Relaxed structures: Fm-3m Al(110) on P3121 BaZnO2(01-12)

6 cells of Al(110) on 1 of BaZnO2(01-12), with [1-10] along [2-1-10]; the film is strained by +4.2% and +1.9% in the plane and −1.9% along its normal. The learned potential PET-MAD placed the film on the substrate, for up to three pairs of terminations. DFT then relaxed up to 6 Å on each side of the interface, with the rest of the substrate held and the rest of the film rigid, and the same atoms of each slab alone.

The strained slab of Fm-3m Al(110) alone (Al54), relaxed in r2SCAN+rVV10:
54
Lattice="5.8628 0 0 0 12.1664 0 0 0 24" pbc="T T F"
Al 2.384 3.341 6.456
Al 5.315 3.341 6.456
Al 2.384 7.396 6.456
Al 5.315 7.396 6.456
Al 2.384 11.451 6.456
Al 5.315 11.451 6.456
Al 0.918 1.313 7.772
Al 3.849 1.313 7.772
Al 0.918 5.369 7.772
Al 3.849 5.369 7.772
Al 0.918 9.424 7.772
Al 3.849 9.424 7.772
Al 2.384 3.341 9.212
Al 5.315 3.341 9.212
Al 2.384 7.396 9.212
Al 5.315 7.396 9.212
Al 2.384 11.452 9.212
Al 5.315 11.452 9.212
Al 0.918 1.313 10.625
Al 3.85 1.313 10.625
Al 0.918 5.369 10.625
Al 3.85 5.369 10.625
Al 0.918 9.424 10.625
Al 3.85 9.424 10.625
Al 2.384 3.341 11.994
Al 5.316 3.341 11.994
Al 2.384 7.397 11.994
Al 5.316 7.397 11.994
Al 2.384 11.452 11.994
Al 5.316 11.452 11.994
Al 0.918 1.312 13.397
Al 3.849 1.312 13.397
Al 0.918 5.367 13.397
Al 3.849 5.367 13.397
Al 0.918 9.423 13.397
Al 3.849 9.423 13.397
Al 2.382 3.34 14.731
Al 5.314 3.34 14.731
Al 2.382 7.396 14.731
Al 5.314 7.396 14.731
Al 2.382 11.451 14.731
Al 5.314 11.451 14.731
Al 0.916 1.313 16.2
Al 3.848 1.313 16.2
Al 0.916 5.369 16.2
Al 3.848 5.369 16.2
Al 0.916 9.424 16.2
Al 3.848 9.424 16.2
Al 2.383 3.339 17.445
Al 5.314 3.339 17.445
Al 2.383 7.395 17.445
Al 5.314 7.395 17.445
Al 2.383 11.45 17.445
Al 5.314 11.45 17.445
